Relaxed structures: amorphous Ge32Ga10Se58

A learned potential made each cell by melting and quenching, and DFT then relaxed it at 0 K.

A cell of the glass, with its volume free (10 Ga, 32 Ge and 58 Se atoms), relaxed in r2SCAN+rVV10:
100
Lattice="13.9112 0 0 0 13.9112 0 0 0 13.9112" pbc="T T T"
Ga 9.364 8.144 0.009
Ge 6.651 11.369 0.049
Ge 8.018 0.316 0.925
Se 3.86 4.959 0.967
Se 5.512 9.185 0.973
Se 10.19 1.278 1.286
Se 5.959 1.401 1.376
Se 7.553 4.297 1.454
Se 3.777 12.527 1.492
Se 0.623 6.04 1.735
Ge 0.645 11.711 1.669
Se 12.044 11.052 1.971
Ga 12.347 6.819 2.07
Se 10.992 4.848 2.23
Se 1.761 9.301 2.196
Se 8.654 8.08 2.278
Ge 3.902 10.345 2.365
Se 7.609 12.301 2.406
Se 13.263 0.69 2.562
Ge 8.919 5.798 2.639
Ge 5.384 4.398 2.746
Ge 11.197 13.312 2.945
Ge 5.459 13.493 2.931
Se 5.353 6.74 3.419
Se 2.499 1.482 3.654
Se 12.07 7.954 4.265
Se 13.575 4.132 4.426
Ge 0.656 0.193 4.461
Se 4.813 10.337 4.53
Se 0.957 11.757 4.457
Ge 2.272 4.347 4.572
Ge 6.201 2.928 4.797
Ge 4.468 0.915 4.921
Se 2.05 6.907 5.03
Se 8.645 5.468 5.077
Se 10.166 1.402 5.277
Ga 13.61 6.423 5.398
Ge 6.256 6.359 5.526
Ga 10.042 7.457 5.615
Se 8.41 9.321 5.638
Ga 3.028 11.458 5.721
Se 11.407 11.526 5.92
Se 7.599 12.853 6.134
Se 5.135 4.493 6.43
Ge 9.921 13.249 6.441
Se 13.755 0.644 6.625
Ga 13.677 3.043 6.554
Se 3.878 13.446 6.764
Se 2.073 3.646 7.129
Ge 6.879 8.16 7.149
Se 1.895 9.639 7.09
Ga 10.206 9.961 7.346
Ge 2.047 6.124 7.4
Ge 9.979 2.176 7.549
Se 11.636 3.929 7.764
Se 13.645 6.534 7.784
Se 10.828 7.742 7.81
Se 7.843 3.092 8.023
Se 5.624 9.992 8.06
Ge 7.277 11.757 8.215
Ge 3.455 8.028 8.566
Se 10.147 0.114 8.737
Se 7.485 6.731 8.881
Ga 6.392 1.494 8.997
Ge 0.922 10.291 9.196
Se 9.215 10.944 9.283
Ge 12.906 13.149 9.532
Se 12.547 10.601 9.555
Se 1.712 12.558 9.646
Se 4.29 2.195 9.651
Se 6.233 13.182 9.748
Se 0.222 2.183 10.056
Ge 4.673 4.622 10.093
Ga 12.212 3.594 10.167
Se 1.786 8.455 10.37
Ge 7.422 8.435 10.723
Se 12.258 5.778 11.062
Se 10.134 2.823 11.236
Se 5.096 7.569 11.451
Se 2.588 4.861 11.62
Se 4.312 11.184 11.773
Ge 2.161 12.166 11.978
Se 6.195 3.979 12.061
Ge 0.108 1.466 12.299
Se 8.62 6.572 12.258
Se 12.396 13.533 12.27
Se 8.177 13.806 12.531
Ga 10.365 0.914 12.715
Ge 10.676 4.882 12.776
Ge 3.936 9.083 12.901
Se 0.601 10.596 12.92
Se 2.16 0.418 12.969
Ge 3.909 3.222 13.016
Ge 0.426 5.384 13.016
Se 8.848 10.353 13.146
Ge 6.229 6.01 13.534
Ge 11.598 10.606 13.465
Ge 1.566 8.376 13.715
Se 13.585 3.099 13.908
Se 11.812 8.038 13.867

A cell of the glass, with its volume free (10 Ga, 32 Ge and 58 Se atoms), relaxed in r2SCAN+rVV10:
100
Lattice="14.0793 0 0 0 14.0793 0 0 0 14.0793" pbc="T T T"
Se 4.469 5.221 0.23
Se 8.386 12.523 0.364
Se 5.907 1.335 0.778
Se 9.782 1.988 0.858
Ge 12.244 2.024 0.94
Se 1.645 3.122 0.977
Ge 10.29 5.513 1.315
Ge 6.801 11.005 1.268
Ge 4.385 13.628 1.338
Se 0.949 6.698 1.568
Se 1.134 10.666 1.684
Se 13.195 0.048 1.873
Ge 8.057 0.25 1.987
Ge 9.869 9.308 1.976
Se 4.595 8.372 2.341
Ge 13.16 8.947 2.335
Ga 2.313 8.72 2.418
Ge 4.32 2.579 2.462
Ga 0.662 4.508 2.652
Se 6.884 5.621 2.654
Ge 4.395 5.948 2.711
Se 7.717 9.377 2.787
Se 5.331 12.027 2.8
Se 2.997 0.548 2.934
Se 12.382 3.782 2.859
Se 10.803 7.367 2.947
Se 11.412 10.984 2.934
Se 10.589 1.212 4.183
Se 6.589 2.062 4.237
Ge 7.062 4.423 4.611
Se 8.289 12.402 4.704
Ge 13.234 2.239 4.804
Ge 1.723 9.066 4.818
Se 1.498 3.886 4.861
Ge 11.556 10.421 5.307
Se 9.205 4.883 5.425
Se 12.981 6.632 5.355
Se 2.377 11.241 5.661
Se 5.976 9.518 5.809
Ge 9.954 13.633 5.75
Ge 13.545 9.009 5.862
Ga 10.017 2.775 5.954
Se 2.813 7.373 6.12
Se 3.045 0.62 6.211
Se 5.484 5.15 6.222
Ge 1.037 5.825 6.204
Se 9.826 9.157 6.421
Ge 6.537 1.248 6.474
Ga 7.991 10.792 6.474
Se 11.838 12.45 6.585
Ge 4.43 11.073 6.792
Se 12.155 3.206 6.948
Ge 4.974 13.496 7.131
Se 8.911 1.08 7.441
Ga 12.363 5.6 7.635
Ge 5.692 3.285 7.712
Ge 5.448 7.966 7.986
Se 13.601 9.177 8.189
Se 3.352 3.563 8.408
Se 0.536 5.391 8.431
Se 7.547 12.157 8.379
Ge 2.717 1.172 8.47
Ga 11.27 8.802 8.662
Se 0.43 1.476 8.818
Se 10.657 6.509 8.924
Se 4.223 10.16 9.047
Se 7.558 8.381 9.237
Se 7.442 3.403 9.306
Se 4.529 14.035 9.438
Ge 6.597 10.449 9.731
Ge 10.888 1.085 9.88
Se 0.121 12.085 10.013
Se 10.496 10.414 10.251
Ge 13.3 0.171 10.531
Se 5.148 5.881 10.644
Ga 3.258 4.312 10.847
Se 9.055 0.317 11.277
Se 11.376 3.126 11.263
Ge 6.252 3.801 11.31
Ge 12.532 11.001 11.314
Se 1.381 5.464 11.703
Se 6.96 11.458 11.784
Se 4.366 2.464 11.864
Se 13.635 9.026 12.123
Se 0.541 1.083 12.432
Ga 9.433 2.282 12.52
Se 3.954 9.064 12.611
Ga 5.139 6.999 12.866
Se 11.844 12.614 12.922
Ge 13.375 3.216 12.994
Se 7.805 4.032 13.006
Se 7.344 7.749 13.247
Ge 6.118 9.788 13.291
Ge 1.652 11.3 13.369
Se 3.684 12.794 13.382
Se 11.725 6.144 13.581
Se 10.172 9.573 13.762
Ga 2.112 5.215 13.948
Ge 14.006 13.206 13.865
Ge 12.295 8.462 14.028

A cell of the glass, with its volume free (10 Ga, 32 Ge and 58 Se atoms), relaxed in r2SCAN+rVV10:
100
Lattice="14.0385 0 0 0 14.0385 0 0 0 14.0385" pbc="T T T"
Se 2.78 4.085 0.088
Se 4.318 12.783 0.17
Se 11.316 0.378 0.307
Se 6.292 4.142 0.48
Ge 5.393 0.68 0.822
Ge 8.341 2.831 0.848
Ga 9.413 13.21 0.934
Ge 0.219 8.973 1.024
Ga 11.165 2.505 1.452
Se 2.239 10.361 1.576
Ga 8.335 10.533 2.087
Ge 13.472 14.013 2.125
Se 13.489 2.675 2.212
Se 12.689 11.132 2.155
Se 4.656 6.898 2.272
Se 5.919 10.382 2.288
Ge 3.037 4.893 2.556
Se 9.356 8.434 2.635
Se 0.711 7.248 2.689
Ge 5.244 3.622 2.78
Ga 2.818 8.362 2.877
Se 9.249 2.301 2.958
Se 5.514 1.236 3.088
Se 11.702 5.561 3.337
Se 9.114 12.579 3.311
Se 1.802 13.509 3.362
Ge 0.917 11.101 3.64
Ge 11.387 11.914 4.011
Se 6.898 4.571 4.146
Se 12.304 0.058 4.549
Ge 1.249 3.661 4.474
Ge 7.888 7.95 4.548
Ge 11.332 8.4 4.466
Ge 5.508 10.474 4.608
Ge 5.639 6.65 4.662
Ge 9.931 4.806 4.961
Ge 13.309 5.185 5.056
Se 3.318 9.243 5.057
Se 4.849 12.646 5.174
Ga 0.663 13.953 5.404
Se 2.945 5.175 5.716
Se 7.427 9.958 5.827
Se 11.082 10.569 5.843
Se 9.65 7.202 6.061
Se 4.452 1.814 6.226
Se 13.859 7.345 6.238
Se 0.896 2.089 6.425
Se 7.804 13.959 6.602
Se 11.788 4.3 6.681
Ge 2.357 7.405 6.907
Se 1.385 12.149 6.916
Ga 3.806 12.119 7.252
Se 6.052 4.807 7.531
Ge 6.036 1.037 7.742
Ge 3.601 3.695 7.666
Se 11.419 13.573 8.05
Se 4.303 9.964 8.148
Ge 13.028 2.49 8.153
Ge 9.335 0.528 8.308
Se 9.421 2.891 8.519
Ga 13.233 6.63 8.55
Ge 7.095 3.041 8.875
Se 0.438 4.522 8.859
Ge 7.058 11.743 9.095
Se 4.951 13.413 9.089
Se 7.005 7.818 9.203
Se 10.04 10.142 9.33
Se 11.009 6.576 9.403
Ge 0.473 12.069 9.413
Se 0.859 0.496 9.568
Ge 5.818 5.849 9.694
Se 0.602 8.278 9.656
Se 3.495 6.081 10.033
Ga 10.743 12.321 10.03
Se 8.558 13.569 10.374
Ga 4.107 10.275 10.477
Ge 10.762 8.451 10.848
Se 6.937 4.172 10.969
Se 12.221 2.421 11.343
Ge 0.361 3.763 11.283
Se 2.357 11.739 11.283
Ge 13.479 0.471 11.447
Se 4.225 1.737 11.422
Ge 3.672 8.041 11.493
Ge 7.083 8.568 11.451
Se 6.318 10.894 11.464
Se 12.45 12.394 11.714
Ge 0.009 7.553 11.82
Se 13.058 5.517 12.395
Ga 3.151 13.811 12.366
Se 9.069 7.877 12.452
Se 12.333 9.026 12.591
Se 5.554 7.47 12.874
Se 1.983 7.603 13.164
Se 0.942 0.398 13.404
Ge 4.562 2.582 13.59
Se 7.654 0.717 13.865
Ge 0.445 2.932 13.853
Se 10.07 4.018 13.895
Se 9.02 11.152 13.928

A cell of the glass, with its volume free (10 Ga, 32 Ge and 58 Se atoms), relaxed in r2SCAN+rVV10:
100
Lattice="14.0425 0 0 0 14.0425 0 0 0 14.0425" pbc="T T T"
Se 9.513 12.765 0.189
Se 9.422 2.645 0.437
Ga 5.091 12.818 0.37
Ge 4.4 4.305 0.737
Se 8.23 9.008 0.813
Se 2.828 12.347 0.962
Se 6.375 5.745 1.111
Ga 13.241 8.789 1.094
Ge 2.194 0.56 1.362
Ge 4.396 1.904 1.478
Se 13.029 4.151 1.524
Ge 9.276 0.598 1.645
Ga 11.251 5.762 1.627
Ge 2.884 7.877 1.652
Ga 8.261 11.199 1.654
Se 2.434 5.37 1.767
Ga 11.196 2.876 2.269
Se 1.135 9.15 2.513
Se 6.196 12.213 2.565
Se 11.757 7.797 2.819
Ga 9.475 8.721 2.786
Ge 7.29 0.227 3.125
Se 0.7 0.562 3.212
Se 11.055 0.712 3.197
Ge 6.023 6.85 3.233
Se 4.54 8.674 3.177
Se 9.737 4.57 3.295
Ge 0.373 12.051 3.332
Se 5.738 1.988 3.498
Se 9.744 10.98 3.596
Ge 2.744 5.051 4.269
Se 8.029 7.389 4.391
Se 5.081 5.167 4.67
Se 0.948 6.462 4.789
Ge 2.861 0.077 4.906
Se 2.205 11.575 5.111
Se 12.733 12.301 5.232
Se 8.275 13.974 5.337
Se 2.144 3.147 5.442
Se 12.48 2.912 5.534
Ge 10.684 4.492 5.499
Ge 12.268 9.684 5.671
Se 5.952 10.436 5.951
Ge 8.423 11.496 6.074
Ge 13.91 4.773 6.15
Se 11.884 6.359 6.25
Ge 6.179 7.904 6.34
Se 8.598 3.943 6.481
Ge 6.664 1.471 6.688
Se 5.07 13.621 6.674
Se 0.396 8.918 6.764
Ge 0.54 12.184 6.798
Se 1.29 0.485 6.943
Ge 4.224 3.704 7.809
Se 11.353 10.244 7.962
Se 8.067 7.822 8.087
Ge 4.929 10.551 8.147
Se 11.246 13.848 8.182
Ga 3.332 13.946 8.225
Ga 8.341 5.361 8.411
Se 4.17 8.288 8.445
Ge 13.653 10.4 8.41
Ge 8.993 12.813 8.517
Ge 0.465 4.797 8.56
Ge 10.144 2.076 8.806
Se 7.76 0.966 8.925
Ge 11.291 7.091 8.93
Se 2.933 11.658 8.88
Se 2.726 5.239 9.013
Se 13.813 2.596 9.296
Se 6.149 4.876 9.404
Ga 6.116 7.296 9.506
Se 6.645 11.061 9.609
Se 3.842 1.818 9.677
Se 13.624 6.616 9.729
Se 10.094 5.015 9.986
Ge 1.637 2.059 10.663
Se 0.319 10.392 10.697
Ge 11.628 13.487 10.717
Se 9.53 11.881 10.8
Se 10.121 1.393 11.299
Se 10.794 8.385 11.281
Ge 5.112 10.167 11.397
Se 1.458 13.914 11.538
Se 6.746 8.106 11.697
Ge 11.47 6.029 12.141
Ge 12.823 9.228 12.135
Ge 8.027 13.41 12.162
Se 4.626 4.636 12.468
Se 1.349 3.35 12.646
Ge 11.575 2.735 12.913
Ga 5.258 6.856 13.103
Se 6.453 11.407 13.063
Se 13.773 7.321 13.303
Ge 0.781 1.161 13.45
Se 3.431 8.357 13.48
Se 5.655 1.003 13.749
Se 12.577 0.636 13.824
Se 9.727 5.93 13.898
Se 12.528 10.721 13.946

A cell of the glass, with its volume free (10 Ga, 32 Ge and 58 Se atoms), relaxed in r2SCAN+rVV10:
100
Lattice="13.9865 0 0 0 13.9865 0 0 0 13.9865" pbc="T T T"
Se 13.481 5.047 0.147
Se 3.41 5.17 0.248
Ge 6.252 9.522 0.36
Se 9.922 11.36 0.836
Se 5.915 11.853 0.805
Se 6.957 6.036 0.973
Se 9.841 3.88 1.135
Se 13.083 9.262 1.311
Ge 8.499 1.993 1.398
Ge 8.303 8.207 1.462
Ge 1.425 5.244 1.583
Ge 4.712 6.618 1.628
Se 4.233 8.878 1.637
Ga 2.026 1.361 1.71
Se 6.186 2.45 1.708
Ge 2.049 12.366 1.849
Se 0.104 13.792 1.844
Se 3.843 13.892 1.986
Se 10.958 6.75 2.506
Se 1.226 7.201 2.849
Ga 6.716 4.455 2.931
Se 9.468 0.58 2.996
Ge 1.337 3.266 2.991
Ge 10.342 10.823 3.111
Ge 7.296 13.484 3.431
Se 13.071 2.747 3.605
Ge 10.372 4.391 3.576
Se 1.869 10.796 3.622
Se 4.569 5.481 3.752
Se 8.117 11.123 3.924
Ge 10.867 8.523 4.015
Se 11.831 12.449 4.101
Se 8.172 4.329 4.695
Se 5.721 9.132 4.874
Ga 1.237 6.254 5.018
Se 1.984 0.64 5.101
Se 2.127 3.891 5.224
Se 12.848 8.877 5.342
Ge 2.089 12.322 5.42
Se 9.141 7.803 5.528
Ga 4.945 7.093 5.694
Ge 7.455 0.325 5.837
Ge 13.753 3.44 5.767
Ge 12.508 11.144 5.924
Se 5.827 2.034 6.183
Se 13.135 5.681 6.19
Ge 7.686 9.89 6.199
Se 2.575 7.608 6.489
Se 4.226 12.243 6.506
Ga 3.876 0.721 6.608
Se 9.71 1.238 6.596
Se 0.479 11.764 7.104
Se 6.067 5.749 7.256
Se 13.347 1.807 7.389
Ge 10.82 7.212 7.359
Se 10.846 11.104 7.652
Se 9.438 5.078 7.807
Se 7.416 12.788 7.775
Ge 9.737 13.209 7.93
Ge 1.677 5.992 8.346
Ge 3.291 10.444 8.438
Se 3.366 1.939 8.709
Se 5.731 9.485 8.721
Ge 9.441 2.34 9.068
Se 0.241 7.96 9.13
Ga 1.042 1.843 9.198
Ga 5.573 7.013 9.16
Ge 11.848 3.686 9.438
Ge 5.383 0.304 9.745
Se 7.118 2.524 9.673
Se 10.157 8.108 9.809
Ge 9.322 5.875 10.014
Se 3.462 6.386 10.188
Se 0.101 13.864 10.218
Se 10.095 13.925 10.235
Se 3.644 12.09 10.349
Ge 2.374 8.608 10.424
Ge 12.163 1.297 10.545
Se 0.389 3.884 10.564
Ge 5.512 10.681 10.821
Se 7.136 6.331 10.991
Se 7.465 11.966 11.113
Ge 13.091 7.581 11.421
Se 10.402 4.404 11.489
Ge 8.236 8.644 11.523
Se 12.54 10.179 11.751
Se 5.08 0.902 12.21
Ge 6.99 2.682 12.235
Se 4.985 8.958 12.292
Se 1.413 7.917 12.6
Ge -0.001 3.142 12.826
Se 12.144 1.62 13.028
Ga 6.685 13.228 13.025
Se 8.585 0.831 13.232
Se 1.936 1.799 13.223
Ge 0.267 13.71 13.162
Se 9.717 7.721 13.382
Ga 0.365 9.94 13.436
Se 2.182 11.548 13.607
Ga 11.268 9.639 13.817

A cell of the glass, with its volume free (10 Ga, 32 Ge and 58 Se atoms), relaxed in r2SCAN+rVV10:
100
Lattice="13.9513 0 0 0 13.9513 0 0 0 13.9513" pbc="T T T"
Ge 10.853 11.762 0.193
Ge 6.831 10.881 0.383
Ge 13.21 9.23 0.472
Se 9.3 9.876 0.522
Ge 4.05 11.902 0.511
Ge 1.008 3.686 0.626
Se 10.13 0.022 0.941
Ge 12.266 1.294 1.012
Se 11.526 3.577 1.114
Se 1.876 6.008 1.142
Se 12.981 11.586 1.115
Se 5.531 13.878 1.484
Ge 4.951 8.376 1.635
Ge 4.366 2 1.924
Ge 13.407 6.622 1.958
Se 7.071 6.854 1.961
Ga 1.44 0.032 2.343
Se 5.561 3.953 2.371
Se 2.482 11.784 2.515
Se 0.66 8.775 2.708
Ge 8.381 8.973 2.841
Se 6.146 10.248 2.84
Se 13.184 0.539 3.044
Se 10.288 6.544 3.379
Se 2.984 1.306 3.759
Ge 4.416 13.016 3.766
Se 8.773 2.884 4.003
Ge 13.73 5.65 4.293
Se 11.265 10.264 4.255
Se 12.556 3.591 4.511
Ga 6.477 3.709 4.635
Se 1.862 4.641 4.697
Ge 13.53 9.506 4.706
Ga 10.399 4.591 4.787
Se 7.157 13.723 5.001
Ga 10.803 8.021 5.162
Ge 3.835 6.287 5.381
Se 10.946 0.083 5.635
Se 3.222 8.694 5.569
Se 0.608 11.325 5.749
Ge 8.886 1.221 5.766
Se 6.709 5.878 5.845
Se 13.042 7.517 6.061
Se 5.078 2.591 6.154
Ge 10.037 11.77 6.228
Se 0.515 0.931 6.384
Se 9.012 8.552 6.71
Se 6.676 10.919 6.944
Se 3.711 13.402 6.907
Ge 2.171 3.425 7.035
Ge 12.534 2.389 7.119
Se 10.545 5.027 7.113
Ge 6.101 13.199 7.12
Ga 8.557 6.213 7.359
Se 8.479 2.453 7.76
Ge 5.659 4.385 7.819
Se 3.442 5.6 7.75
Ge 3.171 9.164 7.884
Ga 0.053 10.569 7.964
Se 13.945 4.442 8.071
Se 11.597 11.105 8.247
Ge 3.363 11.615 8.485
Ga 0.86 0.478 8.671
Ge 7.184 0.726 8.81
Se 1.06 8.589 8.828
Ga 10.193 9.169 8.759
Se 9.274 13.45 9.127
Se 4.918 8.181 9.164
Ga 6.195 10.191 9.162
Se 1.198 12.167 9.495
Se 12.701 1.263 9.706
Se 7.825 6.46 9.65
Se 2.37 1.994 9.824
Se 11.572 7.648 9.925
Ge 0.268 3.102 10.038
Se 4.98 11.982 10.201
Se 8.337 9.708 10.389
Se 5.841 1.625 10.511
Ge 9.927 6.14 10.658
Se 10.813 3.949 10.878
Ge 9.056 11.932 10.919
Ge 7.333 3.578 11.167
Se 2.388 5.822 11.278
Se 11.272 11.731 11.805
Ge 0.608 4.358 12.127
Ge 9.523 0.795 12.476
Se 5.669 5.059 12.526
Se 13.067 6.207 12.541
Se 7.685 13.016 12.474
Se 2.815 12.9 12.648
Ge 1.302 7.088 12.921
Se 13.535 0.988 12.953
Se 9.463 6.46 13.107
Se 5.913 8.762 13.102
Ga 10.052 3.947 13.188
Se 1.401 9.408 13.154
Se 8.072 2.587 13.482
Ge 7.04 6.649 13.492
Se 3.212 2.542 13.789
Ge 1.72 0.538 13.944
